Relaxed structures from a DFT study of these cases:
- RuO4 adsorbed on a full inhibitor layer of butylamine (bound by BuNH2 → C4H10N* + ½ H2; 6.1 per nm²) on bare Cu(111)
- the reaction RuO4 → RuO3* + O* at a full inhibitor layer of butylamine (bound by BuNH2 → C4H10N* + ½ H2; 6.1 per nm²) on bare Cu(111)
- the reaction RuO4 → RuO4* (between the inhibitors) at a full inhibitor layer of butylamine (bound by BuNH2 → C4H10N* + ½ H2; 6.1 per nm²) on bare Cu(111)
- the reaction [C4H9N]H* + RuO4 → [C4H9N]ORuO2(OH)* at a full inhibitor layer of butylamine (bound by BuNH2 → C4H10N* + ½ H2; 6.1 per nm²) on bare Cu(111)
- RuO4 adsorbed on a full inhibitor layer of butylamine (bound by BuNH2 → C4H10N* + ½ H2; 6.1 per nm²), less one molecule per cell, on bare Cu(111)
- the reaction RuO4 → RuO3* + O* at a full inhibitor layer of butylamine (bound by BuNH2 → C4H10N* + ½ H2; 6.1 per nm²), less one molecule per cell, on bare Cu(111)

They can include metastable forms and reference structures, such as a clean host or a free molecule. Learned potentials proposed many of the starting structures, and made any amorphous part.

A slab (C36Cu108H90N9O4Ru), relaxed in r2SCAN+rVV10 with the first 54 atoms held:
248
Lattice="13.0813 0 0 -6.5407 11.3288 0 0 0 30" pbc="T T F"
Cu 2.907 0 6
Cu 7.267 0 6
Cu 11.628 0 6
Cu 0.727 1.259 6
Cu 5.087 1.259 6
Cu 9.448 1.259 6
Cu -1.454 2.518 6
Cu 2.907 2.518 6
Cu 7.267 2.518 6
Cu 0.727 3.776 6
Cu 5.087 3.776 6
Cu 9.448 3.776 6
Cu -1.454 5.035 6
Cu 2.907 5.035 6
Cu 7.267 5.035 6
Cu -3.634 6.294 6
Cu 0.727 6.294 6
Cu 5.087 6.294 6
Cu -1.454 7.553 6
Cu 2.907 7.553 6
Cu 7.267 7.553 6
Cu -3.634 8.811 6
Cu 0.727 8.811 6
Cu 5.087 8.811 6
Cu -5.814 10.07 6
Cu -1.453 10.07 6
Cu 2.907 10.07 6
Cu 1.454 0 8.056
Cu 5.814 0 8.056
Cu 10.174 0 8.056
Cu -0.727 1.259 8.056
Cu 3.634 1.259 8.056
Cu 7.994 1.259 8.056
Cu 1.454 2.518 8.056
Cu 5.814 2.518 8.056
Cu 10.174 2.518 8.056
Cu -0.727 3.776 8.056
Cu 3.634 3.776 8.056
Cu 7.994 3.776 8.056
Cu -2.907 5.035 8.056
Cu 1.454 5.035 8.056
Cu 5.814 5.035 8.056
Cu -0.727 6.294 8.056
Cu 3.634 6.294 8.056
Cu 7.994 6.294 8.056
Cu -2.907 7.553 8.056
Cu 1.454 7.553 8.056
Cu 5.814 7.553 8.056
Cu -5.087 8.811 8.056
Cu -0.727 8.811 8.056
Cu 3.634 8.811 8.056
Cu -2.907 10.07 8.056
Cu 1.454 10.07 8.056
Cu 5.814 10.07 8.056
Cu 8.698 2.491 10.026
Cu 10.91 3.743 10.046
Cu -2.19 6.285 10.044
Cu 8.671 0.017 10.134
Cu 13.03 0.032 10.108
Cu 2.167 1.23 10.071
Cu 6.527 1.227 10.104
Cu 10.861 1.246 10.139
Cu 4.4 2.481 10.111
Cu 2.168 3.789 10.1
Cu 6.524 3.787 10.137
Cu -0.011 5.017 10.106
Cu 4.349 5.004 10.073
Cu 8.723 5.03 10.114
Cu 6.573 6.27 10.108
Cu 0.048 7.54 10.097
Cu 4.324 7.563 10.118
Cu 8.687 7.578 10.147
Cu -2.178 8.796 10.096
Cu 2.183 8.812 10.1
Cu 6.515 8.794 10.061
Cu -4.354 10.06 10.089
Cu 4.364 10.075 10.111
Cu 0.026 2.504 10.164
Cu 2.2 6.282 10.161
Cu -0.011 10.055 10.213
Cu -2.193 11.303 10.154
Cu 2.932 2.494 11.984
Cu 7.237 2.529 12.036
Cu 9.438 3.628 11.989
Cu 5.095 6.272 11.991
Cu -1.324 7.486 12.036
Cu 2.885 10.134 12.045
Cu 7.232 10.075 11.981
Cu -1.39 2.484 12.114
Cu -1.585 5.005 12.062
Cu 9.381 6.374 12.131
Cu 2.891 0.041 12.181
Cu 11.633 0.024 12.23
Cu 5.1 1.219 12.22
Cu 0.793 3.74 12.239
Cu 5.136 3.766 12.217
Cu 2.998 5.031 12.222
Cu 0.765 6.167 12.171
Cu 7.209 7.582 12.216
Cu 0.763 8.803 12.212
Cu -3.725 8.875 12.238
Cu 5.048 8.862 12.152
Cu -1.515 9.94 12.217
Cu 7.306 0.003 12.316
Cu 0.731 1.253 12.251
Cu 7.337 5.065 12.275
Cu 2.928 7.578 12.289
O -2.224 6.391 13.282
O 8.512 2.37 13.45
Cu 9.584 0.873 13.485
O 10.885 3.538 13.505
N 6.006 8.176 13.717
N 6.074 0.505 13.8
N 1.812 0.601 13.764
N 4.089 4.364 13.765
N 0.498 4.952 13.767
N 1.705 8.043 13.79
N -2.506 9.177 13.793
H -0.509 4.961 13.922
H -2.278 8.195 13.966
H 1.16 7.238 14.099
H 5.439 7.445 14.129
H -0.857 10.952 14.13
N 4.545 11.289 14.133
H 3.573 3.604 14.191
H -5.008 11.071 14.224
N 7.966 4.789 14.328
H 4.429 10.316 14.397
H 2.165 2.52 14.458
H 5.473 5.721 14.533
H 7.102 4.289 14.566
H 6.597 9.994 14.565
H 6.732 2.277 14.691
Ru 9.448 3.517 14.747
H 3.493 1.406 14.775
C 2.399 1.495 14.77
H 7.363 6.707 14.844
C 6.617 8.93 14.815
H 2.722 9.58 14.808
H 11.843 1.739 14.938
C 4.547 5.231 14.855
H 7.673 8.653 14.936
C 6.208 1.369 14.981
H 3.819 6.033 15.045
H 9.088 6.413 14.956
C 1.862 8.921 14.96
H 0.998 9.592 15.048
C 1.065 4.894 15.124
C -2.761 9.782 15.099
H -2.531 10.851 15.087
C 11.722 0.692 15.239
C 8.104 5.986 15.183
H 5.214 1.68 15.327
H 1.559 3.936 15.318
H 1.839 5.656 15.257
H 12.736 0.309 15.381
H -3.827 9.716 15.364
H 7.938 0.442 15.869
H -0.843 4.36 15.941
H -0.906 9.162 16.018
H 4.22 3.545 16.125
H -0.479 6.066 16.073
C 5.895 8.68 16.129
H 4.867 9.058 16.069
C 6.915 0.715 16.155
C 1.875 1.258 16.184
H 5.846 4.139 16.212
C 4.805 4.466 16.154
C -0.033 5.066 16.168
H 2.914 7.526 16.22
H -2.227 8.031 16.218
C -1.983 9.1 16.218
H 1.776 0.175 16.33
H 0.872 1.679 16.276
H 1.163 7.45 16.346
H 5.802 7.596 16.255
C 2.009 8.142 16.259
H 9.964 1.003 16.439
O 9.807 3.348 16.386
H -0.142 11.105 16.391
C 10.975 0.608 16.564
C 7.949 5.727 16.691
H 7.882 4.651 16.869
H 4.333 10.886 16.852
H 7.007 6.151 17.053
H 3.784 1.469 17.15
H 7.635 2.425 17.242
H -3.049 5.87 17.158
H 6.72 10.339 17.217
C 2.752 1.806 17.302
H -1.142 2.366 17.322
H 2.773 2.897 17.251
C 6.611 9.258 17.34
C 6.92 1.608 17.393
C 4.434 5.24 17.414
H 3.348 5.377 17.431
H 4.854 6.249 17.368
H 7.627 8.849 17.371
H 2.861 9.738 17.426
H 5.935 2.075 17.498
C 9.088 6.261 17.547
H -3.945 7.352 17.458
C 2.036 9.024 17.498
H 1.127 9.631 17.522
C 0.448 4.827 17.592
C -2.311 9.712 17.575
H -2.004 10.764 17.578
C 11.682 1.365 17.682
H 0.83 3.804 17.668
H -3.401 9.724 17.701
H 1.294 5.486 17.814
H -0.457 0.865 17.921
H -1.515 4.41 18.414
H 8.224 0.372 18.61
C -0.647 5.04 18.627
H -0.987 6.078 18.619
C 7.254 0.866 18.679
C 2.276 1.388 18.688
H 9.938 2.064 18.743
H 5.983 4.455 18.713
C 4.896 4.562 18.697
H -0.59 8.948 18.653
C 5.902 8.965 18.655
H 4.893 9.382 18.66
H 2.177 0.302 18.759
H 4.467 3.563 18.793
H 3.066 7.62 18.794
H 5.816 7.888 18.824
H -2.04 7.96 18.81
C 2.157 8.227 18.789
C -1.677 8.987 18.75
H 6.506 0.098 18.894
C 10.844 1.49 18.945
H 1.303 1.825 18.92
H 1.308 7.549 18.914
C 8.917 5.864 19.005
H 8.897 4.774 19.101
H 10.546 0.508 19.323
H 7.977 6.251 19.411
H 7.29 1.546 19.533
H 2.976 1.71 19.462
H 6.442 9.392 19.502
H -0.298 4.81 19.636
H 4.601 5.137 19.577
H -3.353 6.235 19.633
H 11.395 1.998 19.74
H 2.189 8.883 19.663
H -1.909 9.478 19.697

A slab (C36Cu108H90N9), relaxed in r2SCAN+rVV10 with the first 54 atoms held:
243
Lattice="13.0813 0 0 -6.5407 11.3288 0 0 0 27.5" pbc="T T F"
Cu 2.907 0 6
Cu 7.267 0 6
Cu 11.628 0 6
Cu 0.727 1.259 6
Cu 5.087 1.259 6
Cu 9.448 1.259 6
Cu -1.454 2.518 6
Cu 2.907 2.518 6
Cu 7.267 2.518 6
Cu 0.727 3.776 6
Cu 5.087 3.776 6
Cu 9.448 3.776 6
Cu -1.454 5.035 6
Cu 2.907 5.035 6
Cu 7.267 5.035 6
Cu -3.634 6.294 6
Cu 0.727 6.294 6
Cu 5.087 6.294 6
Cu -1.454 7.553 6
Cu 2.907 7.553 6
Cu 7.267 7.553 6
Cu -3.634 8.811 6
Cu 0.727 8.811 6
Cu 5.087 8.811 6
Cu -5.814 10.07 6
Cu -1.453 10.07 6
Cu 2.907 10.07 6
Cu 1.454 0 8.055
Cu 5.814 0 8.055
Cu 10.174 0 8.055
Cu -0.727 1.259 8.055
Cu 3.634 1.259 8.055
Cu 7.994 1.259 8.055
Cu 1.454 2.518 8.055
Cu 5.814 2.518 8.055
Cu 10.174 2.518 8.055
Cu -0.727 3.776 8.055
Cu 3.634 3.776 8.055
Cu 7.994 3.776 8.055
Cu -2.907 5.035 8.055
Cu 1.454 5.035 8.055
Cu 5.814 5.035 8.055
Cu -0.727 6.294 8.055
Cu 3.634 6.294 8.055
Cu 7.994 6.294 8.055
Cu -2.907 7.553 8.055
Cu 1.454 7.553 8.055
Cu 5.814 7.553 8.055
Cu -5.087 8.811 8.055
Cu -0.727 8.811 8.055
Cu 3.634 8.811 8.055
Cu -2.907 10.07 8.055
Cu 1.454 10.07 8.055
Cu 5.814 10.07 8.055
Cu -2.211 6.292 10.023
Cu 8.689 0.015 10.125
Cu 13.054 0.023 10.117
Cu 2.176 1.233 10.069
Cu 6.537 1.235 10.079
Cu 10.888 1.238 10.087
Cu 0.039 2.504 10.141
Cu 4.403 2.492 10.112
Cu 8.745 2.498 10.127
Cu 10.856 3.748 10.071
Cu 2.167 3.79 10.102
Cu 6.521 3.801 10.127
Cu 0.001 5.018 10.071
Cu 4.347 5.017 10.073
Cu 8.701 5.02 10.097
Cu 6.572 6.289 10.129
Cu 0.034 7.527 10.095
Cu 4.318 7.57 10.123
Cu -2.185 8.813 10.077
Cu 2.17 8.797 10.081
Cu 6.515 8.792 10.08
Cu -4.338 10.064 10.104
Cu 4.383 10.062 10.118
Cu 2.185 6.278 10.178
Cu 8.68 7.596 10.156
Cu -0.003 10.046 10.173
Cu -2.178 11.314 10.156
Cu 2.92 2.506 11.986
Cu 7.277 2.517 12.013
Cu -1.446 2.567 12.038
Cu -1.567 5.03 11.973
Cu 5.089 6.301 12.001
Cu -3.636 6.355 12.049
Cu -1.432 7.46 11.983
Cu 2.89 10.064 12.015
Cu 7.262 10.075 11.995
Cu 2.91 0.036 12.176
Cu 11.638 0.045 12.211
Cu 5.115 1.25 12.211
Cu 0.73 3.754 12.226
Cu 5.142 3.77 12.221
Cu 2.969 5.027 12.206
Cu 0.671 6.188 12.186
Cu 0.738 8.763 12.197
Cu 5.05 8.855 12.217
Cu -1.466 9.961 12.186
Cu 0.758 11.323 12.241
Cu 0.732 1.275 12.263
Cu 9.452 1.291 12.258
Cu 9.431 3.801 12.261
Cu 7.277 5.099 12.263
Cu 2.916 7.549 12.274
Cu 7.249 7.617 12.297
Cu -3.629 8.815 12.266
N 1.886 0.645 13.77
N 6.175 0.58 13.762
N 10.59 0.691 13.778
N 4.066 4.4 13.752
N 8.388 4.531 13.814
N 0.297 4.967 13.765
N 1.72 8.044 13.783
N 6.069 8.296 13.802
N -2.305 9.081 13.789
H -0.712 4.893 13.917
H -1.878 8.183 14.021
H 3.574 3.642 14.207
H 1.194 7.258 14.16
H -4.979 11.129 14.227
H -0.817 11.108 14.196
H 7.938 3.779 14.326
H 9.296 6.363 14.302
H 5.636 7.507 14.268
H 3.655 11.219 14.263
H 11.21 2.602 14.397
H 6.435 10.257 14.449
H 7.488 2.025 14.511
H 2.255 2.545 14.538
H 5.462 5.776 14.45
H 2.847 9.584 14.635
H 3.58 1.413 14.823
C 2.48 1.504 14.799
C 6.561 1.521 14.823
C 11.192 1.57 14.788
C 4.532 5.308 14.803
C 9.045 5.404 14.79
C 6.516 9.231 14.837
H 5.798 2.301 14.944
C 1.965 8.978 14.886
H 12.244 1.298 14.964
H 3.806 6.117 14.973
H 1.129 9.684 14.987
H -2.583 10.777 15.002
C 0.875 4.832 15.106
H 10.005 4.974 15.119
H 1.855 5.323 15.139
H 7.573 9.053 15.081
C -2.681 9.689 15.069
H -3.742 9.506 15.29
H 1.046 3.774 15.354
H 7.234 6.099 15.704
H 9.4 1.821 15.943
H 4.676 9.421 15.934
H -1.039 4.946 16.04
C 8.198 5.687 16.022
H -0.187 6.47 16.04
H 7.711 0.238 16.106
C 10.445 1.54 16.112
H 5.825 4.169 16.091
C 4.816 4.587 16.117
C 5.716 9.135 16.128
H -0.814 9.382 16.116
C 6.798 0.837 16.16
C 1.921 1.197 16.177
H 0.848 1.422 16.174
H 4.137 3.732 16.195
C -0.046 5.391 16.179
H 3.154 7.762 16.209
C 2.189 8.277 16.218
H 2.005 0.118 16.345
H 5.976 0.134 16.334
H 1.429 7.498 16.332
H -1.974 8.083 16.306
C -1.882 9.174 16.257
H 5.695 8.085 16.445
H 10.435 0.504 16.481
H 7.984 4.737 16.532
H -4.143 7.631 16.518
H 10.908 3.487 16.885
C 8.877 6.645 16.991
H 6.256 11.04 16.96
H -0.916 2.297 17.144
C 11.079 2.442 17.164
H 7.658 2.53 17.183
H 2.475 3.004 17.212
H -3.17 6.318 17.154
C 6.302 9.986 17.248
H 3.663 1.721 17.325
C 6.861 1.792 17.343
C 2.584 1.922 17.338
H 5.25 6.362 17.251
H 7.368 9.746 17.346
H 2.83 10.017 17.317
H 5.93 2.363 17.386
C 4.643 5.458 17.353
H 3.604 5.8 17.401
C 2.098 9.207 17.419
H 1.119 9.695 17.418
H -2.222 10.875 17.528
C 0.439 5.086 17.589
H -3.471 9.658 17.614
C -2.383 9.791 17.56
H 0.542 4.001 17.699
H 1.445 5.501 17.729
H 7.132 7.087 18.199
C 8.168 6.766 18.331
C 10.566 2.206 18.577
H 6.063 4.447 18.641
C 5.012 4.748 18.648
H -1.495 5.203 18.557
H -0.577 6.706 18.594
C 5.625 9.802 18.597
H 4.575 10.095 18.56
H 8.008 0.511 18.67
C 7.074 1.077 18.67
C 1.998 1.504 18.68
H 0.924 1.712 18.72
H 9.502 2.439 18.657
C -0.491 5.621 18.665
C 2.302 8.48 18.741
H 2.129 0.432 18.845
H 4.411 3.845 18.787
H 3.269 7.975 18.768
C -1.752 9.212 18.816
H -0.661 9.249 18.771
H 6.261 0.372 18.863
H 10.698 1.162 18.872
H 8.149 5.806 18.855
H 1.53 7.721 18.888
H -2.043 8.168 18.947
H 5.663 8.759 18.921
H 8.658 7.492 18.984
H 11.098 2.825 19.302
H 6.111 10.406 19.367
H 7.109 1.781 19.505
H 2.469 2.033 19.512
H 4.856 5.391 19.516
H 2.259 9.166 19.591
H -0.134 5.378 19.669
H -2.066 9.757 19.708

A slab (C36Cu108H90N9O4Ru), relaxed in r2SCAN+rVV10 with the first 54 atoms held:
248
Lattice="13.0813 0 0 -6.5407 11.3288 0 0 0 30" pbc="T T F"
Cu 2.907 0 6
Cu 7.267 0 6
Cu 11.628 0 6
Cu 0.727 1.259 6
Cu 5.087 1.259 6
Cu 9.448 1.259 6
Cu -1.454 2.518 6
Cu 2.907 2.518 6
Cu 7.267 2.518 6
Cu 0.727 3.776 6
Cu 5.087 3.776 6
Cu 9.448 3.776 6
Cu -1.454 5.035 6
Cu 2.907 5.035 6
Cu 7.267 5.035 6
Cu -3.634 6.294 6
Cu 0.727 6.294 6
Cu 5.087 6.294 6
Cu -1.454 7.553 6
Cu 2.907 7.553 6
Cu 7.267 7.553 6
Cu -3.634 8.811 6
Cu 0.727 8.811 6
Cu 5.087 8.811 6
Cu -5.814 10.07 6
Cu -1.453 10.07 6
Cu 2.907 10.07 6
Cu 1.454 0 8.056
Cu 5.814 0 8.056
Cu 10.174 0 8.056
Cu -0.727 1.259 8.056
Cu 3.634 1.259 8.056
Cu 7.994 1.259 8.056
Cu 1.454 2.518 8.056
Cu 5.814 2.518 8.056
Cu 10.174 2.518 8.056
Cu -0.727 3.776 8.056
Cu 3.634 3.776 8.056
Cu 7.994 3.776 8.056
Cu -2.907 5.035 8.056
Cu 1.454 5.035 8.056
Cu 5.814 5.035 8.056
Cu -0.727 6.294 8.056
Cu 3.634 6.294 8.056
Cu 7.994 6.294 8.056
Cu -2.907 7.553 8.056
Cu 1.454 7.553 8.056
Cu 5.814 7.553 8.056
Cu -5.087 8.811 8.056
Cu -0.727 8.811 8.056
Cu 3.634 8.811 8.056
Cu -2.907 10.07 8.056
Cu 1.454 10.07 8.056
Cu 5.814 10.07 8.056
Cu 4.334 0.02 10.119
Cu 8.692 0.021 10.123
Cu 13.053 0.02 10.115
Cu 2.168 1.238 10.074
Cu 6.528 1.236 10.076
Cu 10.888 1.238 10.076
Cu 0.03 2.505 10.119
Cu 4.393 2.504 10.122
Cu 8.753 2.503 10.122
Cu 2.152 3.797 10.121
Cu 6.513 3.795 10.121
Cu 10.873 3.797 10.121
Cu -0.013 5.015 10.077
Cu 4.348 5.012 10.078
Cu 8.708 5.012 10.076
Cu -2.149 6.28 10.121
Cu 2.212 6.279 10.123
Cu 6.571 6.278 10.119
Cu -0.028 7.573 10.122
Cu 4.332 7.571 10.119
Cu 8.692 7.571 10.119
Cu -2.193 8.789 10.076
Cu 2.167 8.789 10.077
Cu 6.527 8.788 10.074
Cu -4.329 10.056 10.117
Cu 0.032 10.055 10.122
Cu 4.39 10.056 10.119
Cu 2.901 2.509 11.997
Cu 7.262 2.503 11.998
Cu 11.621 2.508 11.998
Cu 0.721 6.284 12
Cu 5.08 6.282 11.998
Cu 9.44 6.28 11.997
Cu -1.461 10.057 11.997
Cu 2.898 10.06 11.999
Cu 7.26 10.057 11.992
Cu 2.924 0.014 12.232
Cu 7.28 0.015 12.243
Cu 11.646 0.016 12.229
Cu 0.731 1.284 12.226
Cu 5.09 1.282 12.237
Cu 9.453 1.276 12.246
Cu 0.744 3.794 12.237
Cu 5.108 3.795 12.245
Cu 9.463 3.788 12.24
Cu -1.449 5.056 12.241
Cu 2.916 5.057 12.243
Cu 7.274 5.056 12.238
Cu -1.44 7.566 12.242
Cu 2.923 7.572 12.238
Cu 7.279 7.562 12.236
Cu -3.633 8.831 12.23
Cu 0.728 8.83 12.244
Cu 5.091 8.834 12.232
N 1.78 0.574 13.757
N 6.136 0.574 13.775
N 10.524 0.579 13.771
N 8.324 4.348 13.772
N -0.385 4.365 13.774
N 3.982 4.365 13.784
N -2.59 8.122 13.768
N 1.794 8.142 13.776
N 6.136 8.119 13.766
H 7.849 3.544 14.168
H -0.84 3.555 14.18
H 3.516 3.551 14.171
H -3.063 7.317 14.165
H 1.355 7.323 14.181
H 5.655 7.324 14.174
H -5.236 11.1 14.153
H -0.874 11.095 14.17
H 3.54 11.091 14.177
H 3.334 1.543 14.827
H 12.115 1.494 14.838
H 1.782 2.4 14.838
H 6.159 2.406 14.843
H 10.604 2.42 14.816
H 1.196 5.296 14.839
H 9.892 5.302 14.832
H -0.322 6.209 14.818
H -1.046 9.106 14.834
H 7.709 9.096 14.793
H -2.603 9.95 14.846
H 1.893 10.003 14.78
H 6.157 9.952 14.832
C 2.243 1.4 14.887
C 6.601 1.398 14.905
C 11.019 1.402 14.891
H 7.695 1.522 14.855
C 0.1 5.195 14.893
C 4.419 5.193 14.924
C 8.802 5.167 14.902
H 5.51 5.341 14.89
H 3.954 6.19 14.867
H 8.347 6.169 14.861
C -2.135 8.954 14.897
C 2.27 8.975 14.897
H 3.371 9.03 14.891
C 6.62 8.953 14.88
H 0.807 0.568 16.231
C 1.89 0.744 16.211
C 6.228 0.764 16.235
C 10.627 0.797 16.229
H 8.908 3.507 16.246
H 2.96 4.29 16.184
C 4.029 4.534 16.238
C 8.461 4.511 16.23
C -0.281 4.587 16.232
C -2.476 8.304 16.228
C 6.306 8.326 16.228
H 0.704 8.386 16.232
C 1.801 8.418 16.231
H -4.181 11.081 16.244
H 5.139 0.62 16.26
H 9.532 0.721 16.269
H 0.108 3.56 16.27
H 4.555 3.574 16.319
H 7.373 4.36 16.275
H -1.375 4.495 16.276
H -1.993 7.318 16.269
H 6.764 7.327 16.268
H 2.131 7.373 16.303
H -3.558 8.113 16.255
H 5.221 8.168 16.302
H 0.127 11.087 16.277
H 4.464 11.095 16.271
H -5.22 9.316 17.334
C 2.293 1.547 17.438
H -0.86 1.648 17.395
C 11.128 1.569 17.442
H 3.372 1.743 17.408
H 7.747 1.712 17.429
H 1.807 2.528 17.389
H 6.221 2.562 17.415
H 10.756 2.598 17.397
C 0.216 5.361 17.445
H -3.097 5.489 17.398
H 1.306 5.462 17.391
H 3.709 6.316 17.411
H -0.174 6.385 17.413
C -2.074 9.12 17.449
C 6.78 9.155 17.414
H -0.998 9.319 17.414
H -2.558 10.102 17.403
H 1.986 10.236 17.364
H 6.326 10.151 17.357
C 6.662 1.558 17.459
C 8.909 5.286 17.461
C 4.261 5.373 17.49
H 8.422 6.268 17.47
C 2.293 9.188 17.45
H 3.39 9.199 17.454
H 5.319 5.646 17.589
H 2.866 4.059 18.464
C 1.93 0.865 18.75
C 3.75 4.647 18.738
H 0.853 0.692 18.82
H 5.192 0.748 18.837
C 6.275 0.885 18.769
H 9.627 0.861 18.843
C 10.716 0.926 18.76
H 9.174 3.617 18.824
H 0.221 3.686 18.827
H 7.545 4.272 18.806
C 8.602 4.546 18.755
C -0.167 4.707 18.765
H -1.928 7.464 18.845
H -3.504 8.255 18.837
C -2.428 8.433 18.761
C 6.446 8.518 18.752
H 0.692 8.606 18.797
C 1.785 8.606 18.763
H -4.119 11.221 18.84
H 4.569 11.239 18.847
H -1.254 4.648 18.876
H 6.919 7.538 18.861
H 2.12 7.574 18.897
H 5.369 8.374 18.867
H 0.195 11.227 18.856
H 4.483 3.916 19.115
H 2.226 1.469 19.61
H 6.591 1.476 19.632
H 11.08 1.499 19.615
H 8.825 5.149 19.636
H 0.232 5.263 19.614
H -2.128 9.035 19.62
H 6.776 9.134 19.589
H 2.151 9.177 19.619
H 5.781 5.211 19.664
O 3.283 5.52 19.749
O 5.913 5.639 20.519
O 4.198 7.928 21.08
Ru 4.258 6.242 21.209
O 3.866 5.362 22.588
